Relaxed structures from a DFT study of gaseous Al(O2CH); name: (formato)aluminium

They can include metastable forms and fragments. An ion may have rearranged or come apart. Learned potentials proposed many of the starting structures.

The neutral form of Al(O2CH) (1 Al, 1 C, 1 H and 2 O atoms, singlet), relaxed in ωB97X-D3(BJ):
5
pbc="F F F"
Al 0.373 -1.026 1.492
O 0.403 0.808 0.621
C -0.103 0.282 -0.411
O -0.35 -0.957 -0.406
H -0.324 0.892 -1.297

The cation of Al(O2CH) (1 Al, 1 C, 1 H and 2 O atoms, charge +1, doublet), relaxed in ωB97X-D3(BJ):
5
pbc="F F F"
Al 0.695 1.512 -0.31
O 0.39 -0.173 -1.013
C -0.202 -0.438 0.09
O -0.233 0.514 0.943
H -0.651 -1.415 0.289

The anion of Al(O2CH) (1 Al, 1 C, 1 H and 2 O atoms, charge -1, doublet), relaxed in ωB97X-D3(BJ):
5
pbc="F F F"
Al 0.093 -0.185 2.245
O -0.195 -0.656 0.479
C -0.02 0.061 -0.596
O -0.229 -0.308 -1.735
H 0.351 1.088 -0.394
